Relaxed point defects in K2SrTh2Mo6O24 (P-1)

Each is one defect in a periodic cell, named by the atoms that it adds and removes. Nearby atoms may have rearranged, and its site needn't be the most stable one. Unless it was free, the lattice is the bulk crystal's, which may come from another functional.

Sb in place of one Th atom (K8Mo24O96SbSr4Th7, charge -1), loosely relaxed in r2SCAN:
140
Lattice="-6.9739 -8.2988 0.0009 -9.0168 8.1812 -0.0089 3.5847 3.6772 -15.159" pbc="T T T"
Mo -5.972 1.511 -15.08
Mo -6.994 9.761 -15.11
Mo -9.026 0.768 -14.856
Mo -1.029 0.832 -14.88
O -9.24 5.501 -14.258
O -8.334 8.423 -14.262
O -7.311 0.182 -14.224
O -6.112 2.987 -14.179
O 1.884 3.059 -14.208
O -1.233 5.548 -14.228
O -5.716 -2.088 -13.953
O -2.049 -0.417 -14.039
O -6.747 6.142 -13.994
O -3.063 7.814 -14.015
O -5.798 8.9 -13.974
O -2.965 -2.886 -13.894
O -4.774 0.656 -13.942
O -9.295 2.194 -13.916
O -1.294 2.259 -13.945
O -3.974 5.341 -13.875
Th -3.995 -1.102 -12.695
K -11.837 2.958 -12.69
K -3.825 2.997 -12.672
Sr -7.831 4.112 -12.743
Sr 0.181 4.131 -12.714
Th -5.057 7.134 -12.728
O -4.935 -2.867 -11.294
O -11.046 0.685 -11.319
O -3.081 0.714 -11.29
O -5.95 5.338 -11.326
O -2.199 -2.02 -11.235
O 1.693 2.355 -11.195
O -1.405 2.876 -11.161
O -3.253 6.278 -11.214
O -6.267 2.279 -11.073
O -9.385 2.858 -11.143
O -6.677 7.847 -11.099
O -7.555 -2.466 -11.048
O -5.671 -0.388 -11.02
O -8.308 0.235 -11.008
O -0.312 0.288 -11.039
O -8.521 5.767 -11.048
Mo -9.719 1.351 -10.364
Mo -1.739 1.38 -10.334
Mo -7.594 9.182 -10.178
Mo -6.583 0.92 -10.08
Mo -8.947 -1.843 -10.044
Mo -9.971 6.406 -10.031
Mo -6.844 5.978 -9.854
Mo -5.804 -2.232 -9.811
O -7.157 -1.079 -9.058
O -1.736 -0.413 -9.082
O -8.134 7.168 -9.098
O -6.221 -3.75 -8.991
O -9.802 -0.441 -9.023
O -8.023 1.679 -9.007
O 0.007 1.746 -9.043
O -7.217 4.485 -8.963
O -10.617 2.038 -8.855
O -10.101 5.039 -8.886
O -2.157 5.118 -8.903
O -5.463 6.63 -8.912
O -6.38 9.362 -8.854
O -4.46 -1.626 -8.847
O -2.576 2.112 -8.844
O -5.406 1.063 -8.677
K -3.591 -4.387 -8.49
K -4.613 3.795 -8.495
Th -11.575 0.142 -7.577
Th -8.882 3.366 -7.599
Th -0.883 3.396 -7.638
Sb -3.919 0.25 -7.485
K -8.924 7.948 -6.75
K -7.847 -0.295 -6.633
O -6.006 -5.778 -6.365
O -7.029 2.431 -6.355
O -6.925 -3.06 -6.29
O -10.328 -1.551 -6.288
O -9.821 1.459 -6.336
O -8.011 5.171 -6.262
O -2.184 -1.556 -6.217
O -5.214 -0.891 -6.241
O -1.675 1.644 -6.242
O -4.366 1.839 -6.155
O -2.634 4.05 -6.177
O -6.247 7.31 -6.203
O -4.236 -3.598 -6.077
O -12.412 1.803 -6.129
O -10.616 3.919 -6.135
O -5.313 4.644 -6.114
Mo -5.564 -2.425 -5.342
Mo -6.623 5.806 -5.344
Mo -2.434 -2.84 -5.102
Mo -3.488 5.4 -5.137
Mo -4.831 -5.623 -5.034
Mo -5.837 2.622 -5.028
Mo -10.695 2.143 -4.794
Mo -2.66 2.208 -4.818
O -4.093 3.364 -4.207
O -5.718 -4.251 -4.114
O -3.866 -2.165 -4.137
O -12.079 3.242 -4.125
O -6.744 3.941 -4.099
O -4.899 6.027 -4.133
O -9.184 -2.666 -3.972
O -11.002 0.618 -4.026
O -2.971 0.71 -4.01
O -14.14 1.223 -4.002
O -6.086 1.265 -4.003
O -6.454 -1.773 -3.885
O -9.339 2.793 -3.862
O -10.186 5.495 -3.904
O -7.474 6.438 -3.851
O -1.399 2.938 -3.798
Th -7.373 -3.566 -2.456
K -8.578 0.559 -2.457
K -0.573 0.62 -2.494
Sr -12.593 -0.596 -2.432
Sr -4.578 -0.505 -2.437
Th -8.392 4.658 -2.447
O -8.434 -1.784 -1.271
O -11.125 1.311 -1.255
O -9.445 6.46 -1.289
O -6.614 -5.327 -1.218
O -5.664 -2.574 -1.207
O -3.11 1.378 -1.223
O -7.633 2.902 -1.193
O -10.365 3.986 -1.152
O -6.689 5.656 -1.182
O -9.342 -4.243 -1.118
O -14.297 0.516 -0.976
O -6.29 0.57 -0.958
O -4.081 -4.852 -0.934
O -11.172 -1.987 -0.91
O -3.172 -1.925 -0.934
O -5.094 3.385 -0.908
Mo -11.387 2.739 -0.317
Mo -3.376 2.799 -0.278
Mo -5.422 -6.184 -0.077
Mo -6.428 2.046 -0.057

Sb in place of one Th atom (K8Mo24O96SbSr4Th7, atomic moments summing to 0.9 μB), loosely relaxed in r2SCAN:
140
Lattice="-6.9739 -8.2988 0.0009 -9.0168 8.1812 -0.0089 3.5847 3.6772 -15.159" pbc="T T T"
Mo -1.903 -2.405 -15.1
Mo -5.992 1.417 -15.06
Mo -6.984 9.771 -15.135
Mo -1.026 0.868 -14.895
Mo -9.054 0.752 -14.85
O 1.914 3.082 -14.25
O -8.319 8.441 -14.287
O -7.354 0.117 -14.228
O -1.283 5.538 -14.236
O -9.309 5.575 -14.161
O -2.011 -0.342 -14.071
O -6.095 2.879 -14.141
O -1.271 2.32 -13.978
O -6.779 6.147 -13.965
O -3.09 7.799 -14.028
O -5.797 8.903 -13.982
O -5.802 -2.114 -13.898
O -4.785 0.481 -13.902
O -9.293 2.185 -13.922
O -4.03 5.316 -13.871
O -3.152 -2.642 -13.777
Sb -4.429 -1.214 -12.813
K -3.776 2.896 -12.744
K -11.841 3.056 -12.717
Sr -7.802 4.107 -12.74
Sr 0.159 4.079 -12.741
Th -5.093 7.153 -12.717
O -4.908 -2.808 -11.437
O -11.074 0.696 -11.31
O -5.954 5.363 -11.307
O -5.708 -0.433 -11.203
O -3.11 0.747 -11.222
O -6.301 2.277 -11.242
O 1.674 2.334 -11.184
O -9.395 2.856 -11.173
O -1.406 2.879 -11.152
O -3.261 6.265 -11.212
O -7.55 -2.486 -11.081
O -2.205 -2.066 -11.13
O -8.349 0.202 -11.059
O -6.694 7.837 -11.076
O -0.347 0.231 -10.998
O -8.537 5.752 -11.021
Mo -9.711 1.343 -10.397
Mo -1.736 1.356 -10.377
Mo -6.551 0.95 -10.188
Mo -8.931 -1.836 -10.085
Mo -7.573 9.19 -10.12
Mo -9.953 6.385 -10.043
Mo -5.777 -2.207 -9.895
Mo -6.803 6.02 -9.817
O -6.175 -3.732 -9.082
O -7.073 -1.045 -9.137
O -7.957 1.696 -9.095
O -8.085 7.198 -9.058
O -9.75 -0.442 -9.02
O -1.777 -0.393 -8.974
O 0.04 1.743 -9.014
O -7.199 4.511 -8.959
O -4.409 -1.619 -8.941
O -5.312 1.112 -8.916
O -2.094 5.14 -8.907
O -5.398 6.624 -8.893
O -6.319 9.384 -8.855
O -10.561 2.031 -8.848
O -2.577 2.097 -8.811
O -10.067 5.058 -8.84
K -3.543 -4.373 -8.526
K -4.578 3.852 -8.517
Th -11.507 0.142 -7.564
Th -3.503 0.217 -7.567
Th -8.855 3.368 -7.624
Th -0.865 3.408 -7.649
K -7.78 -0.286 -6.694
K -8.812 7.949 -6.653
O -6.023 -5.81 -6.332
O -6.921 -3.07 -6.331
O -10.262 -1.554 -6.267
O -2.27 -1.504 -6.281
O -9.796 1.456 -6.322
O -1.784 1.536 -6.32
O -7.036 2.432 -6.346
O -7.955 5.171 -6.265
O -5.148 -0.954 -6.224
O -10.596 3.943 -6.167
O -2.588 4.025 -6.155
O -6.175 7.292 -6.19
O -4.23 -3.633 -6.095
O -12.387 1.802 -6.121
O -4.382 1.881 -6.133
O -5.25 4.627 -6.076
Mo -5.564 -2.451 -5.361
Mo -6.582 5.797 -5.323
Mo -2.436 -2.844 -5.132
Mo -3.457 5.407 -5.113
Mo -4.809 -5.627 -5.036
Mo -5.822 2.617 -5.044
Mo -10.677 2.152 -4.791
Mo -2.663 2.231 -4.793
O -5.687 -4.264 -4.106
O -3.835 -2.195 -4.143
O -12.04 3.293 -4.147
O -4.038 3.357 -4.142
O -6.702 3.961 -4.091
O -4.848 6.057 -4.108
O -11.007 0.657 -3.981
O -2.982 0.723 -4.007
O -14.079 1.233 -3.971
O -6.066 1.28 -3.994
O -10.168 5.526 -3.979
O -9.15 -2.695 -3.945
O -6.448 -1.791 -3.905
O -9.313 2.806 -3.873
O -1.314 2.888 -3.86
O -7.452 6.445 -3.851
Th -7.325 -3.572 -2.457
Sr -4.603 -0.516 -2.452
Th -8.379 4.639 -2.463
Sr -12.658 -0.548 -2.375
K -8.647 0.515 -2.413
K -0.603 0.647 -2.383
O -9.418 6.423 -1.319
O -6.62 -5.302 -1.199
O -5.649 -2.545 -1.249
O -8.419 -1.857 -1.209
O -11.201 1.278 -1.171
O -3.16 1.345 -1.212
O -7.663 2.887 -1.189
O -10.376 3.938 -1.17
O -6.677 5.654 -1.19
O -9.36 -4.308 -1.099
O -3.133 -1.912 -0.976
O -5.124 3.353 -0.954
O -4.113 -4.869 -0.915
O -11.148 -2.011 -0.899
O -6.344 0.54 -0.95
O -14.4 0.555 -0.749
Mo -11.419 2.753 -0.288
Mo -3.461 2.782 -0.31
Mo -6.488 2.009 -0.047

Sb in place of one Th atom (K8Mo24O96SbSr4Th7, charge -3), loosely relaxed in r2SCAN:
140
Lattice="-6.9739 -8.2988 0.0009 -9.0168 8.1812 -0.0089 3.5847 3.6772 -15.159" pbc="T T T"
Mo -5.94 1.53 -15.097
Mo -6.953 9.782 -15.111
Mo -8.994 0.799 -14.88
Mo -1.008 0.841 -14.885
O -7.281 0.21 -14.24
O -6.085 3.022 -14.222
O 1.933 3.088 -14.217
O -9.211 5.523 -14.228
O -1.214 5.575 -14.228
O -8.305 8.463 -14.247
O -5.703 -2.088 -13.968
O -2.029 -0.391 -14.032
O -4.75 0.686 -13.962
O -1.282 2.281 -13.966
O -6.707 6.21 -13.954
O -3.021 7.839 -14.042
O -5.761 8.938 -13.961
O -2.933 -2.873 -13.878
O -9.263 2.228 -13.948
O -3.957 5.396 -13.856
Th -4.032 -1.088 -12.655
Sr -7.792 4.127 -12.739
Sr 0.205 4.114 -12.745
K -11.81 2.954 -12.558
K -3.862 3.045 -12.626
Th -4.94 7.266 -12.605
O -4.889 -2.957 -11.298
O -10.939 0.612 -11.298
O -3.084 0.735 -11.304
O -5.956 5.345 -11.316
O -2.208 -2.006 -11.239
O -6.31 2.182 -11.236
O 1.691 2.346 -11.193
O -9.345 2.859 -11.175
O -1.387 2.871 -11.21
O -3.272 6.122 -11.188
O -5.636 -0.537 -11.068
O -8.342 -0.054 -11.115
O -6.694 7.842 -11.083
O -7.55 -2.615 -11.024
O -0.319 0.28 -11.041
O -8.54 5.767 -11.048
Mo -1.739 1.399 -10.352
Mo -9.459 1.347 -10.336
Mo -6.785 0.879 -10.231
Mo -7.607 9.177 -10.168
Mo -1.966 6.375 -10.06
Mo -9.982 6.416 -10.034
Mo -5.771 -2.233 -9.855
Mo -6.852 5.969 -9.852
O -7.137 -1.13 -9.099
O -1.767 -0.398 -9.093
O -8.153 7.164 -9.092
O -6.207 -3.742 -8.984
O -9.733 -0.528 -9.001
O -0.01 1.745 -9.05
O -7.242 4.471 -8.978
O -8.016 1.636 -8.89
O -2.569 2.147 -8.881
O -10.134 5.054 -8.891
O -2.142 5.07 -8.861
O -5.472 6.619 -8.916
O -4.41 -1.672 -8.824
O -10.606 2.008 -8.802
O -6.413 9.361 -8.835
O -5.453 1.031 -8.737
K -3.6 -4.42 -8.507
K -4.664 3.715 -8.477
Th -11.52 0.165 -7.655
Sb -4.03 0.18 -7.714
Th -8.937 3.344 -7.618
Th -0.885 3.417 -7.637
K -7.833 -0.289 -6.713
K -8.924 7.975 -6.75
O -5.978 -5.78 -6.371
O -6.928 -3.077 -6.267
O -10.32 -1.547 -6.294
O -5.245 -0.907 -6.271
O -9.809 1.436 -6.286
O -7.081 2.464 -6.301
O -8.028 5.203 -6.285
O -2.141 -1.582 -6.22
O -1.668 1.68 -6.231
O -2.635 4.06 -6.171
O -6.226 7.308 -6.223
O -4.227 -3.596 -6.077
O -12.39 1.788 -6.105
O -4.408 1.9 -6.111
O -10.621 3.903 -6.118
O -5.316 4.659 -6.115
Mo -6.637 5.815 -5.363
Mo -5.556 -2.417 -5.348
Mo -2.428 -2.842 -5.101
Mo -3.486 5.421 -5.123
Mo -4.815 -5.631 -5.033
Mo -5.827 2.631 -5.039
Mo -10.693 2.13 -4.77
Mo -2.68 2.235 -4.825
O -4.073 3.427 -4.179
O -5.705 -4.262 -4.108
O -3.862 -2.146 -4.146
O -12.08 3.239 -4.11
O -6.734 4.007 -4.095
O -4.884 6.074 -4.139
O -9.161 -2.643 -3.975
O -10.986 0.623 -3.964
O -2.992 0.736 -4.011
O -14.142 1.215 -4
O -6.086 1.312 -3.954
O -6.436 -1.765 -3.882
O -10.188 5.49 -3.892
O -7.484 6.48 -3.867
O -9.341 2.804 -3.845
O -1.404 2.948 -3.788
Th -7.357 -3.572 -2.47
K -8.541 0.576 -2.463
K -0.552 0.647 -2.495
Th -8.36 4.671 -2.475
Sr -12.592 -0.575 -2.432
Sr -4.576 -0.489 -2.437
O -8.406 -1.774 -1.296
O -9.412 6.48 -1.298
O -6.589 -5.309 -1.204
O -5.637 -2.569 -1.219
O -11.078 1.334 -1.199
O -3.1 1.384 -1.232
O -7.611 2.916 -1.201
O -6.664 5.68 -1.201
O -9.323 -4.233 -1.123
O -10.336 4.017 -1.134
O -14.265 0.546 -0.964
O -4.048 -4.823 -0.898
O -11.144 -1.975 -0.938
O -3.139 -1.898 -0.933
O -6.285 0.581 -0.926
O -5.072 3.398 -0.919
Mo -11.334 2.77 -0.264
Mo -3.365 2.809 -0.289
Mo -5.39 -6.159 -0.052
Mo -6.425 2.072 -0.043

Sb in place of one Th atom (K8Mo24O96SbSr4Th7, charge -2, atomic moments summing to 0.9 μB), loosely relaxed in r2SCAN:
140
Lattice="-6.9739 -8.2988 0.0009 -9.0168 8.1812 -0.0089 3.5847 3.6772 -15.159" pbc="T T T"
Mo -5.967 1.513 -15.08
Mo -6.988 9.76 -15.113
Mo -9.023 0.769 -14.859
Mo -1.03 0.83 -14.876
O -8.33 8.426 -14.258
O -7.309 0.184 -14.225
O -6.114 2.996 -14.194
O 1.894 3.06 -14.213
O -9.239 5.501 -14.247
O -1.228 5.546 -14.233
O -5.716 -2.092 -13.962
O -2.046 -0.414 -14.035
O -6.745 6.144 -13.985
O -3.06 7.811 -14.02
O -5.792 8.901 -13.973
O -2.965 -2.883 -13.884
O -4.773 0.666 -13.949
O -9.296 2.192 -13.915
O -1.293 2.262 -13.947
O -3.972 5.338 -13.878
K -11.847 2.967 -12.663
Sr -7.831 4.098 -12.73
Sr 0.194 4.129 -12.717
Th -5.046 7.138 -12.717
Th -4.027 -1.093 -12.645
K -3.849 3.007 -12.64
O -4.914 -2.933 -11.298
O -11.048 0.684 -11.312
O -3.051 0.729 -11.303
O -5.949 5.33 -11.329
O -2.198 -2.017 -11.232
O -6.269 2.251 -11.158
O 1.718 2.347 -11.194
O -1.383 2.885 -11.18
O -3.266 6.275 -11.225
O -7.573 -2.492 -11.071
O -9.417 2.878 -11.142
O -6.668 7.838 -11.097
O -5.575 -0.485 -11.018
O -8.354 0.199 -11.017
O -0.294 0.292 -11.045
O -8.521 5.765 -11.049
Mo -9.721 1.361 -10.353
Mo -1.719 1.396 -10.342
Mo -7.587 9.176 -10.177
Mo -8.941 -1.845 -10.067
Mo -6.636 0.926 -10.14
Mo -9.971 6.406 -10.028
Mo -6.843 5.968 -9.856
Mo -5.771 -2.204 -9.839
O -7.159 -1.082 -9.099
O -1.727 -0.406 -9.092
O 0.018 1.752 -9.05
O -8.132 7.163 -9.098
O -6.255 -3.727 -9.015
O -9.813 -0.456 -9.017
O -8.066 1.691 -8.986
O -7.22 4.478 -8.967
O -2.555 2.137 -8.861
O -10.108 5.042 -8.885
O -2.164 5.123 -8.91
O -5.466 6.616 -8.91
O -4.437 -1.692 -8.803
O -10.647 2.036 -8.844
O -6.385 9.348 -8.843
O -5.428 1.057 -8.631
K -3.618 -4.393 -8.491
K -4.635 3.751 -8.486
Th -0.882 3.429 -7.66
Th -11.564 0.128 -7.584
Sb -3.991 0.249 -7.56
Th -8.888 3.352 -7.609
K -8.924 7.966 -6.759
K -7.834 -0.276 -6.705
O -5.996 -5.765 -6.374
O -6.925 -3.056 -6.279
O -10.322 -1.549 -6.282
O -9.825 1.446 -6.322
O -7.048 2.449 -6.327
O -8.022 5.192 -6.273
O -2.147 -1.577 -6.21
O -5.232 -0.886 -6.236
O -1.659 1.676 -6.237
O -2.635 4.059 -6.177
O -6.235 7.304 -6.195
O -4.235 -3.597 -6.069
O -12.411 1.794 -6.116
O -4.379 1.858 -6.134
O -10.62 3.904 -6.123
O -5.314 4.647 -6.107
Mo -5.562 -2.416 -5.336
Mo -6.635 5.802 -5.341
Mo -2.428 -2.847 -5.098
Mo -3.486 5.407 -5.124
Mo -4.832 -5.622 -5.035
Mo -5.822 2.629 -5.03
Mo -10.7 2.134 -4.785
Mo -2.656 2.222 -4.824
O -4.083 3.391 -4.195
O -5.719 -4.251 -4.108
O -3.862 -2.156 -4.138
O -12.084 3.232 -4.114
O -6.747 3.978 -4.098
O -4.891 6.044 -4.128
O -9.174 -2.66 -3.966
O -11.005 0.613 -4.007
O -2.969 0.722 -4.015
O -14.158 1.222 -4.006
O -6.081 1.296 -3.974
O -6.448 -1.768 -3.874
O -9.342 2.787 -3.854
O -10.187 5.48 -3.889
O -1.399 2.945 -3.787
O -7.482 6.454 -3.849
Th -7.372 -3.567 -2.452
K -8.566 0.552 -2.47
K -0.565 0.621 -2.501
Th -8.385 4.654 -2.455
Sr -12.599 -0.593 -2.425
Sr -4.569 -0.502 -2.438
O -8.435 -1.781 -1.276
O -9.441 6.459 -1.292
O -6.614 -5.326 -1.211
O -5.66 -2.574 -1.206
O -11.123 1.311 -1.245
O -3.107 1.378 -1.229
O -7.631 2.896 -1.195
O -6.69 5.658 -1.181
O -9.345 -4.239 -1.12
O -10.363 3.984 -1.144
O -14.299 0.519 -0.965
O -6.287 0.567 -0.96
O -4.078 -4.85 -0.925
O -11.176 -1.989 -0.912
O -3.166 -1.924 -0.934
O -5.095 3.385 -0.909
Mo -11.385 2.74 -0.306
Mo -3.374 2.798 -0.28
Mo -5.425 -6.181 -0.062
Mo -6.427 2.044 -0.059

Ta in place of one Mo atom (K8Mo23O96Sr4TaTh8, charge -1), loosely relaxed in r2SCAN:
140
Lattice="-6.9739 -8.2988 0.0009 -9.0168 8.1812 -0.0089 3.5847 3.6772 -15.159" pbc="T T T"
Mo -5.984 1.527 -15.125
Mo -6.992 9.766 -15.124
Mo -9.03 0.783 -14.883
Mo -1.025 0.831 -14.848
O -7.318 0.191 -14.26
O -6.11 3.005 -14.225
O 1.895 3.063 -14.218
O -9.226 5.513 -14.224
O -1.239 5.562 -14.234
O -8.324 8.429 -14.248
O -5.724 -2.088 -13.979
O -2.044 -0.403 -13.992
O -4.784 0.666 -13.979
O -6.735 6.147 -13.992
O -3.069 7.83 -14.034
O -5.79 8.904 -13.987
O -9.292 2.204 -13.936
O -1.276 2.267 -13.917
O -3.976 5.358 -13.863
O -2.952 -2.876 -13.825
Th -4.043 -1.08 -12.724
K -11.828 2.938 -12.714
K -3.83 2.994 -12.719
Sr -7.81 4.09 -12.749
Sr 0.184 4.147 -12.741
Th -5.053 7.15 -12.734
O -4.947 -2.88 -11.308
O -11.076 0.679 -11.303
O -3.093 0.738 -11.284
O -5.967 5.356 -11.32
O -2.242 -1.969 -11.186
O -6.302 2.288 -11.175
O 1.668 2.334 -11.2
O -9.409 2.854 -11.167
O -1.424 2.907 -11.158
O -3.255 6.266 -11.195
O -5.691 -0.4 -11.075
O -6.718 7.828 -11.096
O -7.546 -2.484 -11.039
O -8.344 0.223 -11.037
O -0.371 0.255 -11.025
O -8.575 5.757 -11.048
Mo -9.716 1.34 -10.386
Mo -1.733 1.4 -10.365
Mo -6.562 0.95 -10.127
Mo -7.593 9.183 -10.148
Mo -8.942 -1.848 -10.031
Mo -9.965 6.404 -10.047
Mo -5.81 -2.234 -9.833
Mo -6.826 6.013 -9.844
O -7.139 -1.058 -9.084
O -8.004 1.694 -9.052
O -0.01 1.738 -9.065
O -8.153 7.183 -9.087
O -6.209 -3.733 -8.975
O -9.78 -0.444 -9.013
O -1.795 -0.396 -8.991
O -7.235 4.512 -8.986
O -4.437 -1.613 -8.887
O -10.596 2.037 -8.854
O -10.127 5.061 -8.895
O -2.132 5.12 -8.885
O -5.448 6.626 -8.904
O -6.365 9.366 -8.864
O -5.352 1.122 -8.822
O -2.597 2.08 -8.829
K -3.599 -4.411 -8.46
K -4.596 3.837 -8.506
Th -8.882 3.358 -7.619
Th -0.825 3.383 -7.558
Th -11.521 0.157 -7.544
Th -3.534 0.189 -7.526
K -7.773 -0.279 -6.648
K -8.799 7.982 -6.632
O -6.106 -5.805 -6.382
O -6.975 -3.005 -6.284
O -10.271 -1.563 -6.276
O -2.28 -1.504 -6.265
O -9.767 1.469 -6.344
O -1.835 1.502 -6.305
O -7.054 2.436 -6.347
O -7.971 5.161 -6.293
O -5.136 -0.961 -6.157
O -10.613 3.952 -6.177
O -6.187 7.268 -6.208
O -4.25 -3.609 -6.051
O -12.348 1.763 -6.142
O -4.411 1.867 -6.117
O -2.619 4.001 -6.143
O -5.266 4.607 -6.086
Mo -5.606 -2.461 -5.293
Mo -6.601 5.779 -5.34
Mo -2.457 -2.843 -5.108
Mo -3.468 5.397 -5.125
Ta -4.814 -5.634 -5.005
Mo -5.848 2.611 -5.037
Mo -10.666 2.153 -4.806
Mo -2.703 2.209 -4.774
O -5.771 -4.198 -4.062
O -3.822 -2.192 -4.092
O -12.013 3.281 -4.131
O -4.073 3.34 -4.128
O -6.722 3.96 -4.094
O -4.868 6.039 -4.13
O -9.161 -2.709 -3.961
O -10.934 0.638 -4.015
O -3.012 0.697 -3.993
O -6.106 1.275 -3.988
O -10.169 5.522 -3.974
O -14.121 1.14 -3.927
O -9.301 2.827 -3.897
O -1.354 2.875 -3.853
O -7.48 6.427 -3.879
O -6.458 -1.738 -3.843
K -0.47 0.609 -2.555
Sr -12.647 -0.517 -2.492
K -8.569 0.562 -2.474
Th -8.385 4.651 -2.453
Th -7.336 -3.586 -2.449
Sr -4.597 -0.516 -2.414
O -8.434 -1.78 -1.301
O -9.455 6.458 -1.314
O -6.623 -5.343 -1.158
O -9.352 -4.248 -1.151
O -5.667 -2.571 -1.166
O -11.137 1.32 -1.249
O -3.128 1.375 -1.238
O -7.644 2.902 -1.194
O -10.374 3.99 -1.157
O -6.697 5.668 -1.206
O -4.093 -4.852 -0.903
O -11.183 -1.972 -0.942
O -3.177 -1.927 -0.924
O -14.304 0.493 -0.892
O -6.306 0.568 -0.94
O -5.108 3.381 -0.929
Mo -11.39 2.744 -0.307
Mo -3.388 2.805 -0.308
Mo -6.436 2.054 -0.055
Mo -5.422 -6.191 -0.027

Ta in place of one Mo atom (K8Mo23O96Sr4TaTh8, charge +1), loosely relaxed in r2SCAN:
140
Lattice="-6.9739 -8.2988 0.0009 -9.0168 8.1812 -0.0089 3.5847 3.6772 -15.159" pbc="T T T"
Ta -1.951 -2.18 -15.136
Mo -5.953 1.494 -15.13
Mo -6.937 9.789 -15.062
Mo -0.948 0.928 -14.93
Mo -9.011 0.732 -14.838
O -9.229 4.97 -14.504
O -7.288 0.158 -14.248
O -6.07 2.965 -14.221
O 1.9 3.091 -14.197
O -1.284 5.535 -14.238
O -8.286 8.495 -14.241
O -1.946 -0.487 -14.061
O -5.783 -2.09 -13.952
O -4.734 0.624 -14.016
O -3.088 7.79 -14.022
O -5.748 8.944 -13.959
O -1.322 2.287 -13.949
O -4.058 5.36 -13.901
O -6.901 6.145 -13.949
O -3.106 -2.807 -13.839
O -9.237 2.111 -13.839
Th -4.101 -1.08 -12.652
K -11.761 3.028 -12.712
K -3.806 3.002 -12.732
Sr -7.74 3.964 -12.673
Sr 0.166 4.163 -12.718
Th -5.054 7.13 -12.704
O -4.984 -2.884 -11.275
O -11.1 0.682 -11.312
O -3.106 0.747 -11.286
O -5.971 5.359 -11.321
O -2.256 -1.973 -11.199
O -6.327 2.278 -11.153
O 1.662 2.343 -11.183
O -1.425 2.905 -11.156
O -3.282 6.263 -11.196
O -9.419 2.852 -11.127
O -8.591 5.753 -11.08
O -6.722 7.835 -11.091
O -7.576 -2.479 -11.022
O -5.729 -0.41 -11.041
O -8.373 0.21 -11.014
O -0.372 0.267 -11.03
Mo -9.749 1.329 -10.375
Mo -1.739 1.395 -10.373
Mo -6.595 0.949 -10.092
Mo -9.972 6.396 -10.067
Mo -7.601 9.188 -10.145
Mo -8.97 -1.845 -10.029
Mo -5.842 -2.229 -9.8
Mo -6.84 6.018 -9.844
O -7.173 -1.062 -9.054
O -8.174 7.175 -9.105
O -9.821 -0.444 -9.009
O -1.809 -0.397 -9.009
O -8.027 1.682 -9.025
O -0.02 1.741 -9.041
O -7.258 4.513 -8.998
O -6.243 -3.734 -8.948
O -4.458 -1.619 -8.867
O -10.14 5.062 -8.907
O -2.157 5.117 -8.88
O -5.472 6.629 -8.899
O -5.371 1.117 -8.805
O -10.626 2.033 -8.842
O -2.613 2.088 -8.837
O -6.388 9.366 -8.843
K -3.607 -4.389 -8.503
K -4.627 3.834 -8.538
Th -3.533 0.191 -7.55
Th -8.903 3.373 -7.628
Th -0.889 3.399 -7.611
Th -11.542 0.17 -7.548
K -8.836 7.951 -6.689
K -7.801 -0.268 -6.623
O -7.069 2.461 -6.356
O -6.055 -5.831 -6.285
O -6.962 -3.08 -6.263
O -10.278 -1.547 -6.301
O -2.293 -1.499 -6.255
O -9.808 1.493 -6.34
O -1.83 1.519 -6.335
O -7.983 5.194 -6.281
O -5.172 -0.959 -6.174
O -10.618 3.965 -6.153
O -2.638 4.008 -6.184
O -6.203 7.307 -6.209
O -4.256 -3.63 -6.061
O -12.409 1.824 -6.112
O -4.419 1.881 -6.139
O -5.274 4.64 -6.107
Mo -5.585 -2.463 -5.326
Mo -6.603 5.809 -5.349
Mo -3.478 5.411 -5.159
Mo -2.447 -2.832 -5.092
Mo -5.853 2.627 -5.062
Mo -4.821 -5.634 -5.007
Mo -10.67 2.181 -4.789
Mo -2.717 2.229 -4.813
O -4.073 3.359 -4.157
O -5.697 -4.274 -4.072
O -3.843 -2.199 -4.1
O -12.04 3.298 -4.122
O -6.714 3.986 -4.112
O -4.855 6.054 -4.143
O -9.156 -2.709 -4.001
O -10.968 0.65 -4.038
O -3.026 0.717 -4.026
O -6.111 1.288 -4.014
O -10.169 5.555 -3.954
O -6.458 -1.804 -3.851
O -14.059 1.231 -3.929
O -9.311 2.84 -3.878
O -1.344 2.887 -3.916
O -7.443 6.477 -3.864
K -8.501 0.531 -2.561
K -0.666 0.542 -2.588
Th -7.41 -3.601 -2.507
Sr -4.632 -0.479 -2.466
Th -8.309 4.687 -2.46
Sr -12.514 -0.574 -2.419
O -6.664 -5.524 -1.402
O -8.426 -1.812 -1.332
O -10.947 1.362 -1.349
O -9.431 6.495 -1.273
O -9.341 -4.285 -1.158
O -5.662 -2.638 -1.193
O -3.151 1.349 -1.223
O -7.621 2.902 -1.239
O -10.257 4.023 -1.151
O -6.683 5.705 -1.157
O -11.162 -2.005 -0.919
O -3.188 -1.892 -0.927
O -6.328 0.551 -0.947
O -12.966 3.337 -0.883
O -5.115 3.38 -0.914
O -13.634 0.606 -0.409
Mo -11.263 2.756 -0.4
Mo -3.403 2.788 -0.296
Mo -6.465 2.038 -0.063
